Relaxed structures from a DFT study of a Si dangling bond (backed by three Si, a centre of the Pb family) near the interface of SiO2 on Si(111) (model 2)

They can include metastable forms and reference structures, such as a clean host or a free molecule. Learned potentials proposed many of the starting structures, and made any amorphous part.

A periodic cell (H3O84Si183, charge +1), relaxed in HSE06:
270
Lattice="11.5491 0 0 0 13.3358 0 0.6041 -0.0856 30.1759" pbc="T T T"
Si 4.11 13.301 0.734
Si 2.135 3.271 0.793
Si 3.965 6.681 0.838
Si 5.966 9.88 0.838
Si 0.036 0.013 0.854
Si 9.837 3.355 0.924
Si 0.186 6.877 0.908
Si 7.887 6.625 1.014
Si 1.992 9.973 0.98
Si 9.934 9.933 1.065
Si 7.813 13.319 1.137
Si 5.963 3.318 1.463
Si 2.05 5.534 1.546
Si 2.074 12.267 1.483
Si 3.989 8.887 1.64
Si 3.993 2.138 1.69
Si 0.195 2.21 1.656
Si 5.901 5.611 1.719
Si 9.864 5.588 1.664
Si 7.91 8.864 1.71
Si 5.902 12.113 1.7
Si 7.96 2.219 1.842
Si 9.774 12.178 1.77
Si 0.211 8.9 2.081
Si 2.095 12.226 3.915
Si 0.192 2.212 4.025
Si 2.083 5.53 3.956
Si 9.836 5.555 4.036
Si 4.016 8.879 4.015
Si 4.035 2.186 4.077
Si 5.93 5.537 4.099
Si 7.893 8.88 4.065
Si 5.916 12.16 4.053
Si 9.794 12.191 4.104
Si 7.878 2.224 4.188
Si 0.192 8.871 4.342
Si 2.09 1.069 4.82
Si 0.189 4.424 4.828
Si 3.991 4.424 4.821
Si 5.943 7.787 4.829
Si 3.975 11.097 4.815
Si 5.944 1.054 4.851
Si 9.831 1.086 4.859
Si 7.892 4.469 4.861
Si 2.146 7.718 4.871
Si 9.774 7.743 4.915
Si 0.203 11.146 4.877
Si 7.857 11.091 4.86
Si 2.111 1.076 7.191
Si 5.947 1.071 7.205
Si 9.812 1.09 7.214
Si 0.192 4.419 7.188
Si 4.017 4.422 7.19
Si 7.882 4.447 7.215
Si 2.132 7.735 7.214
Si 5.947 7.764 7.193
Si 0.196 11.126 7.218
Si 4.009 11.097 7.176
Si 7.872 11.09 7.202
Si 9.785 7.745 7.251
Si 0.184 -0.009 8.017
Si 2.105 3.293 7.978
Si 5.95 3.306 7.956
Si 9.806 3.316 7.973
Si 0.188 6.638 7.976
Si 4.04 6.638 8
Si 7.852 6.656 8.02
Si 2.104 9.975 7.968
Si 5.939 9.992 7.966
Si 9.809 9.992 7.97
Si 4.025 13.304 8.003
Si 7.876 13.308 7.986
Si 2.117 3.283 10.337
Si 5.959 3.303 10.319
Si 9.809 3.304 10.327
Si 11.74 6.638 10.325
Si 4.03 6.652 10.348
Si 2.113 9.988 10.314
Si 5.959 9.991 10.322
Si 9.814 9.99 10.324
Si 7.874 13.304 10.342
Si 4.041 -0.03 10.369
Si 11.731 -0.022 10.366
Si 7.856 6.651 10.365
Si 4.05 2.196 11.145
Si 7.882 2.188 11.112
Si 11.726 2.195 11.13
Si 2.11 5.506 11.096
Si 5.928 5.517 11.118
Si 9.8 5.533 11.077
Si 4.034 8.896 11.104
Si 7.885 8.888 11.109
Si 11.742 8.872 11.083
Si 2.108 12.198 11.134
Si 9.794 12.204 11.136
Si 5.962 12.19 11.17
Si 2.109 5.49 13.441
Si 9.796 5.529 13.414
Si 11.762 8.874 13.425
Si 4.075 2.195 13.514
Si 7.893 2.183 13.469
Si 11.727 2.183 13.483
Si 5.905 5.519 13.46
Si 4.042 8.927 13.451
Si 7.902 8.882 13.462
Si 2.106 12.205 13.491
Si 9.785 12.204 13.497
Si 5.977 12.177 13.552
Si 2.149 7.728 14.136
Si 2.129 1.099 14.239
Si 7.854 4.427 14.162
Si 11.701 4.409 14.202
Si 5.948 7.765 14.156
Si 9.841 7.752 14.17
Si 11.712 11.092 14.238
Si 5.999 1.065 14.322
Si 9.804 1.084 14.317
Si 4.002 4.407 14.339
Si 4.011 11.136 14.359
Si 7.909 11.063 14.368
Si 2.204 7.696 16.45
Si 11.663 4.401 16.536
Si 7.808 4.459 16.48
Si 9.915 7.723 16.497
Si 5.963 7.789 16.475
Si 2.147 1.111 16.585
Si 11.703 11.084 16.585
Si 6.074 1.058 16.697
Si 9.8 1.084 16.704
Si 3.978 4.386 16.736
Si 7.954 10.997 16.764
Si 3.992 11.184 16.761
Si 7.915 6.699 17.164
Si 2.042 9.885 17.247
Si 9.673 3.379 17.347
Si 11.848 6.605 17.257
Si 5.917 9.971 17.348
Si 11.791 -0.009 17.358
Si 1.956 3.294 17.426
Si 5.973 3.31 17.387
Si 4.118 6.656 17.387
Si 4.083 0.163 17.54
Si 9.912 9.835 17.505
Si 7.956 13.203 17.589
O 7.897 6.778 18.795
O 1.703 9.522 18.828
H 6.09 3.369 18.872
O 11.903 0.061 19
O 1.635 3.228 19.045
O 9.404 3.621 18.962
O 4.253 6.825 19.028
O 4.175 0.659 19.127
Si 0.555 6.662 19.585
Si 5.58 9.767 19.637
Si 10.175 9.114 19.799
Si 8.257 -0.055 19.979
O 4.003 9.82 19.979
O 2.143 11.728 19.976
O 9.076 1.305 20.129
Si 7.608 7.602 20.131
O 10.993 7.736 20.053
Si 2.43 10.146 20.137
O 11.86 5.188 20.238
O 1.981 7.161 20.187
O 6.193 8.368 20.166
Si 1.187 12.979 20.313
Si 9.519 2.817 20.358
Si 0.827 3.65 20.385
O 8.689 8.783 20.353
O 6.288 10.972 20.449
Si 3.502 6.695 20.451
Si 3.817 0.688 20.716
O 11.084 2.759 20.734
O 9.134 12.123 20.716
O 10.865 10.23 20.752
O 6.891 0.082 20.859
O 2.207 0.769 20.85
O 3.557 5.139 20.872
O 7.602 6.458 21.25
O 4.406 12.648 21.33
H 1.937 9.633 21.409
Si 5.955 12.22 21.41
O 8.576 3.44 21.505
Si 10.439 11.592 21.507
O 11.659 12.643 21.453
O 4.465 1.865 21.62
O 1.806 3.416 21.648
O 4.09 7.475 21.74
Si 2.84 4.521 22.182
O 1.88 5.67 22.846
Si 7.593 6.46 22.849
Si 4.882 2.535 23.044
O 6.495 2.709 23.046
Si 7.93 3.455 22.988
O 5.074 9.488 23.027
O 6.241 11.872 22.952
O 4 3.913 23.132
Si 4.83 7.892 23.105
O 10.232 11.307 23.077
O 8.931 7.226 23.301
O 7.628 4.971 23.428
O 6.244 7.167 23.355
O 11.039 4.564 23.661
Si 0.681 5.643 23.925
Si 5.906 10.591 23.863
O 9.044 2.865 24.028
O 11.458 7.074 24.141
O 7.331 9.961 24.27
O 4.507 1.703 24.383
O 3.943 7.529 24.419
Si 10.454 3.395 24.64
Si 9.906 7.409 24.555
Si 10.693 11.583 24.598
O 11.584 2.255 24.71
O 11.362 13.039 24.775
O 9.608 8.88 25.13
O 11.804 10.525 25.14
O 4.998 11.04 25.118
O 2.246 0.814 25.285
O 1.456 5.124 25.252
Si 0.629 0.944 25.422
Si 8.464 9.986 25.403
O 9.308 11.376 25.449
Si 3.703 1.381 25.747
O 9.455 6.412 25.744
Si 3.924 7.524 26.034
O 10.231 3.983 26.155
O 2.592 10.764 26.238
Si 4.172 10.52 26.406
O 2.425 7.183 26.539
O 4.611 0.374 26.645
O 4.407 8.943 26.615
Si 1.03 10.545 26.558
O 3.469 2.669 26.707
Si 1.599 5.807 26.699
O 4.91 6.42 26.684
Si 10.187 5.462 26.808
O 7.611 9.742 26.763
O 11.881 1.019 27.012
O 11.64 6.037 27.202
O 0.746 9.2 27.432
O 12.032 11.772 27.446
O 6.965 12.787 27.588
O 2.376 4.836 27.709
O 4.745 11.33 27.68
O 9.737 13.081 27.68
Si 5.338 12.831 27.79
Si 11.339 13.144 27.924
Si 3.425 3.645 27.976
Si 5.318 5.872 28.142
O 4.901 4.301 28.227
O 9.359 5.524 28.202
O 6.895 6.082 28.332
Si 7.875 9.597 28.343
Si 8.38 12.558 28.367
O 8.638 8.16 28.486
O 8.626 10.984 28.752
Si 8.324 6.599 28.879
H 9.881 3.832 29
Si 0.785 8.957 29.027
O 4.955 0.031 29.282
O 2.932 2.932 29.346
O 11.802 0.043 29.443
O 4.582 6.65 29.364
O 6.6 9.564 29.36
O 10.375 3.146 29.465
O 0.782 7.39 29.522
O 2.164 9.649 29.572
O 8.261 0.108 29.703
O 11.021 9.688 29.663

A periodic cell (H3O84Si183, net moment 1 μB), relaxed in HSE06:
270
Lattice="11.5491 0 0 0 13.3358 0 0.6041 -0.0856 30.1759" pbc="T T T"
Si 2.165 3.253 0.806
Si 4.107 13.332 0.752
Si 0.041 0.016 0.872
Si 9.826 3.326 0.937
Si 3.998 6.667 0.85
Si 0.187 6.864 0.916
Si 5.97 9.89 0.854
Si 7.862 6.617 1.026
Si 1.999 9.972 0.995
Si 5.995 3.314 1.074
Si 9.937 9.935 1.081
Si 7.822 0.012 1.151
Si 2.063 5.53 1.542
Si 2.082 12.268 1.491
Si 3.996 8.878 1.645
Si 0.208 2.217 1.661
Si 4.058 2.175 1.681
Si 5.904 5.548 1.722
Si 9.855 5.577 1.651
Si 7.912 8.859 1.713
Si 5.907 12.128 1.699
Si 7.918 2.248 1.838
Si 9.772 12.183 1.776
Si 0.215 8.892 2.085
Si 2.096 12.232 3.922
Si 0.197 2.207 4.03
Si 4.031 2.182 4.043
Si 2.09 5.526 3.954
Si 9.83 5.551 4.027
Si 4.021 8.88 4.02
Si 5.926 5.551 4.071
Si 7.89 8.881 4.07
Si 5.918 12.17 4.054
Si 9.795 12.2 4.112
Si 7.888 2.225 4.159
Si 0.194 8.871 4.347
Si 2.102 1.077 4.823
Si 5.946 1.07 4.837
Si 0.188 4.426 4.819
Si 4.002 4.418 4.807
Si 7.881 4.468 4.847
Si 5.944 7.779 4.836
Si 3.979 11.1 4.812
Si 9.826 1.097 4.864
Si 2.149 7.715 4.867
Si 9.775 7.739 4.909
Si 0.204 11.148 4.877
Si 7.858 11.093 4.857
Si 2.108 1.074 7.19
Si 5.948 1.075 7.191
Si 9.818 1.089 7.215
Si 0.192 4.419 7.181
Si 4.019 4.421 7.176
Si 7.881 4.448 7.2
Si 2.135 7.734 7.211
Si 9.785 7.745 7.247
Si 5.947 7.772 7.195
Si 0.197 11.127 7.219
Si 4.011 11.1 7.175
Si 7.873 11.094 7.2
Si 0.186 -0.008 8.023
Si 7.877 -0.023 7.981
Si 2.107 3.295 7.972
Si 5.951 3.308 7.951
Si 9.805 3.318 7.968
Si 0.188 6.638 7.972
Si 4.043 6.636 7.996
Si 7.851 6.655 8.016
Si 2.107 9.976 7.965
Si 5.94 9.996 7.97
Si 9.809 9.992 7.967
Si 4.029 13.308 7.999
Si 7.874 -0.03 10.338
Si 2.117 3.285 10.331
Si 5.96 3.304 10.313
Si 9.809 3.306 10.321
Si 11.741 6.638 10.321
Si 4.03 6.652 10.343
Si 2.114 9.989 10.312
Si 5.96 9.996 10.324
Si 9.814 9.99 10.321
Si 4.043 -0.029 10.366
Si 11.731 -0.023 10.369
Si 7.857 6.651 10.361
Si 4.051 2.197 11.142
Si 7.883 2.19 11.109
Si 11.727 2.196 11.128
Si 2.111 5.507 11.094
Si 5.929 5.518 11.116
Si 9.8 5.534 11.076
Si 4.035 8.896 11.102
Si 7.885 8.889 11.108
Si 11.742 8.872 11.081
Si 2.11 12.199 11.134
Si 9.793 12.204 11.136
Si 5.963 12.193 11.172
Si 2.109 5.491 13.439
Si 9.797 5.53 13.412
Si 4.042 8.927 13.45
Si 11.763 8.874 13.423
Si 4.076 2.196 13.511
Si 7.894 2.184 13.467
Si 11.727 2.183 13.48
Si 5.905 5.519 13.457
Si 7.903 8.882 13.461
Si 2.108 12.205 13.49
Si 9.785 12.204 13.496
Si 5.977 12.179 13.552
Si 2.149 7.729 14.136
Si 2.129 1.099 14.239
Si 7.855 4.428 14.162
Si 11.701 4.41 14.203
Si 5.948 7.765 14.157
Si 9.842 7.753 14.17
Si 11.713 11.092 14.237
Si 6 1.067 14.324
Si 9.805 1.085 14.317
Si 4.002 4.408 14.338
Si 4.012 11.136 14.36
Si 7.909 11.063 14.369
Si 2.204 7.697 16.45
Si 11.663 4.401 16.537
Si 7.809 4.459 16.48
Si 9.915 7.723 16.498
Si 5.963 7.788 16.476
Si 2.147 1.112 16.586
Si 11.704 11.085 16.585
Si 6.074 1.059 16.699
Si 9.801 1.084 16.704
Si 3.977 4.386 16.736
Si 7.955 10.997 16.765
Si 3.993 11.184 16.762
Si 7.915 6.699 17.166
Si 2.043 9.886 17.249
Si 11.848 6.605 17.258
Si 5.917 9.971 17.349
Si 11.792 -0.009 17.36
Si 1.956 3.294 17.427
Si 5.973 3.311 17.389
Si 9.672 3.379 17.351
Si 4.118 6.656 17.389
Si 4.083 0.164 17.543
Si 9.913 9.836 17.507
Si 7.957 13.203 17.592
O 7.898 6.778 18.797
O 1.703 9.522 18.832
H 6.089 3.372 18.874
O 11.904 0.059 19.003
O 1.634 3.227 19.048
O 9.401 3.618 18.967
O 4.252 6.823 19.031
O 4.174 0.66 19.132
Si 0.554 6.662 19.585
Si 5.581 9.767 19.637
Si 10.175 9.115 19.801
Si 8.258 -0.058 19.983
O 4.004 9.821 19.981
O 2.143 11.727 19.982
O 9.079 1.301 20.135
Si 7.608 7.602 20.133
O 10.993 7.736 20.056
Si 2.43 10.144 20.14
O 11.858 5.188 20.239
O 1.98 7.16 20.188
O 6.194 8.368 20.167
Si 1.186 12.978 20.317
Si 9.518 2.815 20.362
Si 0.826 3.65 20.387
O 8.689 8.783 20.355
O 6.288 10.973 20.449
Si 3.5 6.695 20.454
Si 3.817 0.687 20.721
O 11.083 2.76 20.736
O 9.133 12.12 20.724
O 10.865 10.229 20.756
O 6.892 0.081 20.862
O 2.207 0.766 20.855
O 3.555 5.14 20.877
O 7.601 6.458 21.252
O 4.407 12.647 21.333
H 1.939 9.63 21.411
Si 5.956 12.218 21.414
O 8.573 3.435 21.509
Si 10.439 11.59 21.516
O 11.659 12.642 21.457
O 4.464 1.864 21.626
O 1.806 3.415 21.649
O 4.088 7.478 21.741
Si 2.837 4.521 22.187
O 1.874 5.668 22.847
Si 7.59 6.459 22.852
Si 7.928 3.453 22.994
O 5.076 9.489 23.024
O 6.244 11.869 22.953
Si 4.878 2.532 23.053
O 6.492 2.707 23.051
O 3.998 3.912 23.135
Si 4.826 7.894 23.109
O 10.237 11.302 23.084
O 8.926 7.226 23.302
O 7.624 4.969 23.427
O 6.239 7.164 23.353
O 11.039 4.558 23.664
Si 0.677 5.641 23.931
Si 5.904 10.591 23.869
O 9.042 2.865 24.033
O 11.451 7.072 24.137
O 7.327 9.959 24.278
O 4.5 1.701 24.389
O 3.938 7.533 24.419
Si 10.454 3.393 24.65
Si 9.9 7.404 24.561
Si 10.691 11.578 24.611
O 11.579 2.248 24.714
O 11.359 13.035 24.78
O 9.601 8.874 25.134
O 4.987 11.045 25.112
O 11.799 10.519 25.152
O 2.243 0.808 25.286
O 1.454 5.125 25.253
Si 0.627 0.939 25.433
Si 8.457 9.98 25.415
O 9.302 11.371 25.452
O 9.449 6.399 25.738
Si 3.697 1.38 25.759
Si 3.917 7.528 26.037
O 10.232 3.981 26.161
O 2.586 10.774 26.239
Si 4.165 10.529 26.409
O 2.417 7.187 26.532
O 4.611 0.376 26.65
O 4.398 8.951 26.609
Si 1.026 10.546 26.573
O 3.451 2.67 26.705
Si 1.594 5.81 26.703
O 4.905 6.431 26.683
Si 10.179 5.461 26.819
O 7.602 9.734 26.77
O 11.879 1.018 27.019
O 11.632 6.045 27.194
O 0.751 9.203 27.447
O 12.026 11.777 27.448
O 6.964 12.787 27.592
O 2.366 4.838 27.709
O 4.745 11.334 27.677
O 9.736 13.086 27.682
Si 5.338 12.836 27.805
Si 11.335 13.148 27.94
Si 3.42 3.648 27.98
Si 5.32 5.876 28.142
O 4.897 4.307 28.194
O 9.353 5.527 28.206
O 6.897 6.099 28.307
Si 7.875 9.594 28.355
Si 8.38 12.559 28.375
O 8.642 8.16 28.491
O 8.635 10.982 28.74
Si 8.318 6.599 28.893
H 9.85 3.773 29.014
Si 0.789 8.958 29.046
O 4.947 0.028 29.289
O 2.934 2.936 29.346
O 4.586 6.643 29.368
O 6.604 9.573 29.371
O 11.804 0.039 29.455
O 10.403 3.13 29.47
O 0.786 7.389 29.529
O 2.169 9.651 29.583
O 8.263 0.1 29.709
O 11.025 9.691 29.675

A periodic cell (H3O84Si183, charge -1), relaxed in HSE06:
270
Lattice="11.5491 0 0 0 13.3358 0 0.6041 -0.0856 30.1759" pbc="T T T"
Si 6.052 3.313 0.624
Si 4.117 0.043 0.778
Si 2.214 3.242 0.823
Si 0.048 0.017 0.89
Si 4.04 6.631 0.871
Si 0.19 6.858 0.924
Si 5.973 9.899 0.874
Si 9.802 3.291 0.955
Si 7.825 6.595 1.044
Si 2.015 9.974 1.008
Si 9.937 9.94 1.093
Si 7.819 0.055 1.178
Si 2.074 5.528 1.542
Si 2.099 12.277 1.498
Si 4.192 2.253 1.639
Si 9.845 5.566 1.626
Si 4.007 8.857 1.645
Si 0.225 2.227 1.658
Si 5.912 5.41 1.7
Si 7.914 8.845 1.713
Si 5.911 12.142 1.704
Si 7.82 2.311 1.823
Si 9.764 12.194 1.781
Si 0.22 8.893 2.087
Si 2.103 12.237 3.926
Si 0.206 2.205 4.026
Si 4.048 2.19 3.999
Si 2.099 5.522 3.953
Si 5.929 5.545 4.04
Si 9.828 5.546 4.01
Si 4.03 8.878 4.021
Si 7.891 2.229 4.136
Si 7.892 8.881 4.07
Si 5.923 12.18 4.057
Si 9.8 12.205 4.115
Si 0.199 8.871 4.349
Si 2.125 1.089 4.808
Si 5.951 1.083 4.834
Si 0.19 4.427 4.809
Si 4.015 4.414 4.804
Si 7.878 4.466 4.841
Si 5.949 7.765 4.827
Si 3.986 11.1 4.81
Si 9.825 1.107 4.855
Si 2.155 7.713 4.864
Si 9.778 7.734 4.9
Si 7.862 11.095 4.854
Si 0.209 11.15 4.876
Si 2.116 1.077 7.178
Si 5.952 1.077 7.186
Si 9.825 1.091 7.206
Si 0.195 4.419 7.173
Si 4.022 4.421 7.17
Si 7.886 4.45 7.193
Si 2.139 7.735 7.208
Si 9.789 7.744 7.24
Si 5.952 7.773 7.186
Si 0.202 11.129 7.217
Si 4.016 11.102 7.172
Si 7.876 11.095 7.198
Si 5.956 3.31 7.948
Si 0.193 -0.004 8.017
Si 7.882 -0.019 7.976
Si 2.111 3.296 7.967
Si 9.808 3.319 7.964
Si 0.192 6.638 7.967
Si 4.048 6.636 7.992
Si 7.855 6.655 8.013
Si 2.111 9.977 7.963
Si 5.944 9.995 7.967
Si 9.813 9.992 7.963
Si 4.033 13.311 7.996
Si 7.879 -0.029 10.333
Si 2.119 3.285 10.327
Si 5.964 3.305 10.309
Si 9.812 3.307 10.318
Si 11.744 6.639 10.317
Si 4.034 6.653 10.34
Si 2.118 9.99 10.309
Si 5.964 9.997 10.32
Si 9.817 9.991 10.317
Si 4.046 -0.028 10.362
Si 11.736 -0.022 10.363
Si 7.86 6.653 10.358
Si 4.054 2.199 11.14
Si 7.886 2.191 11.108
Si 11.73 2.196 11.127
Si 2.114 5.508 11.092
Si 5.932 5.519 11.114
Si 9.803 5.534 11.075
Si 4.039 8.897 11.101
Si 7.888 8.889 11.108
Si 11.746 8.873 11.079
Si 2.113 12.2 11.133
Si 9.797 12.206 11.132
Si 5.967 12.195 11.17
Si 2.111 5.491 13.437
Si 9.799 5.531 13.411
Si 4.045 8.928 13.449
Si 11.765 8.875 13.421
Si 4.078 2.197 13.51
Si 7.896 2.184 13.466
Si 11.729 2.184 13.479
Si 5.908 5.52 13.456
Si 7.905 8.884 13.46
Si 2.11 12.206 13.489
Si 9.788 12.205 13.493
Si 5.98 12.181 13.55
Si 2.151 7.729 14.136
Si 2.132 1.1 14.241
Si 7.857 4.429 14.163
Si 11.703 4.41 14.204
Si 5.951 7.766 14.159
Si 9.844 7.754 14.171
Si 11.715 11.093 14.238
Si 6.002 1.068 14.325
Si 9.807 1.086 14.318
Si 4.004 4.409 14.338
Si 4.014 11.137 14.359
Si 7.912 11.065 14.368
Si 11.663 4.401 16.539
Si 7.811 4.46 16.481
Si 2.205 7.698 16.45
Si 9.915 7.725 16.498
Si 5.963 7.788 16.478
Si 2.149 1.113 16.588
Si 11.706 11.086 16.586
Si 6.075 1.06 16.701
Si 9.803 1.085 16.706
Si 3.978 4.387 16.735
Si 7.956 10.999 16.764
Si 3.994 11.186 16.762
Si 7.916 6.7 17.17
Si 11.848 6.606 17.259
Si 2.044 9.887 17.25
Si 5.918 9.972 17.35
Si 11.794 -0.009 17.363
Si 1.956 3.295 17.429
Si 5.974 3.313 17.39
Si 9.671 3.379 17.356
Si 4.117 6.656 17.393
Si 4.084 0.165 17.548
Si 9.914 9.837 17.509
Si 7.959 13.204 17.595
O 7.901 6.778 18.802
O 1.703 9.523 18.834
H 6.089 3.375 18.876
O 11.906 0.059 19.008
O 9.396 3.616 18.973
O 4.249 6.822 19.036
O 4.174 0.66 19.139
O 1.633 3.227 19.051
Si 0.551 6.662 19.586
Si 5.582 9.769 19.636
Si 10.175 9.117 19.804
O 4.005 9.823 19.98
O 2.142 11.726 19.988
Si 8.26 13.276 19.987
O 9.082 1.298 20.141
Si 7.608 7.602 20.137
O 10.99 7.736 20.057
Si 2.432 10.144 20.142
O 11.856 5.188 20.239
O 1.977 7.162 20.19
O 6.194 8.369 20.166
Si 1.185 12.977 20.322
Si 9.515 2.814 20.369
Si 0.825 3.651 20.389
O 8.688 8.784 20.358
O 6.289 10.974 20.448
Si 3.497 6.697 20.46
Si 3.818 0.687 20.728
O 11.082 2.761 20.739
O 9.134 12.118 20.73
O 10.864 10.228 20.762
O 6.893 0.081 20.864
O 2.207 0.764 20.862
O 3.551 5.144 20.886
O 7.596 6.46 21.256
O 4.41 12.646 21.338
H 1.941 9.628 21.413
Si 5.959 12.216 21.419
O 8.57 3.429 21.517
Si 10.439 11.588 21.526
O 11.657 12.641 21.46
O 4.462 1.863 21.635
O 1.805 3.414 21.651
O 4.083 7.486 21.742
Si 2.83 4.523 22.196
O 1.863 5.666 22.851
Si 7.582 6.461 22.858
Si 7.924 3.451 23.005
O 5.079 9.493 23.021
O 6.253 11.867 22.955
Si 4.872 2.531 23.066
O 6.487 2.705 23.059
O 3.993 3.913 23.139
Si 4.818 7.9 23.114
O 10.236 11.301 23.091
O 8.916 7.23 23.307
O 7.616 4.969 23.426
O 6.227 7.162 23.353
O 11.032 4.553 23.674
Si 0.667 5.639 23.941
Si 5.902 10.593 23.877
O 9.036 2.867 24.043
O 11.44 7.071 24.133
O 7.32 9.958 24.293
O 4.489 1.7 24.396
O 3.924 7.547 24.417
Si 9.891 7.397 24.571
Si 10.687 11.573 24.624
O 11.571 2.243 24.721
Si 10.449 3.392 24.668
O 11.352 13.033 24.785
O 9.591 8.867 25.146
O 4.974 11.056 25.106
O 11.794 10.513 25.16
O 2.236 0.799 25.286
O 1.448 5.127 25.259
Si 0.622 0.934 25.445
Si 8.45 9.975 25.435
O 9.295 11.365 25.458
O 9.442 6.378 25.731
Si 3.686 1.379 25.773
Si 3.901 7.542 26.04
O 10.227 3.975 26.177
O 2.576 10.802 26.24
Si 4.154 10.548 26.411
O 2.4 7.194 26.526
O 4.375 8.969 26.601
Si 1.021 10.552 26.585
O 4.609 0.385 26.66
O 3.417 2.671 26.704
Si 1.583 5.815 26.712
O 4.894 6.457 26.681
Si 10.165 5.458 26.84
O 7.597 9.729 26.785
O 11.877 1.019 27.028
O 11.619 6.056 27.189
O 12.006 11.783 27.445
O 0.76 9.21 27.459
O 6.963 12.794 27.605
O 2.348 4.84 27.714
O 4.745 11.345 27.674
O 9.73 13.1 27.692
Si 5.337 12.848 27.824
Si 3.414 3.656 27.98
Si 11.328 13.154 27.958
O 4.888 4.321 28.13
Si 5.322 5.885 28.137
O 9.34 5.542 28.213
O 6.894 6.143 28.267
Si 7.877 9.598 28.375
Si 8.378 12.567 28.395
O 8.647 8.17 28.516
O 8.643 10.988 28.738
Si 8.305 6.604 28.911
H 9.677 3.463 29.024
Si 0.798 8.963 29.063
O 4.937 0.025 29.302
O 2.948 2.949 29.351
O 4.594 6.621 29.381
O 6.603 9.591 29.385
O 11.815 0.029 29.466
O 10.417 3.058 29.483
O 0.796 7.394 29.534
O 2.178 9.659 29.592
O 8.269 0.099 29.727
O 11.033 9.698 29.686
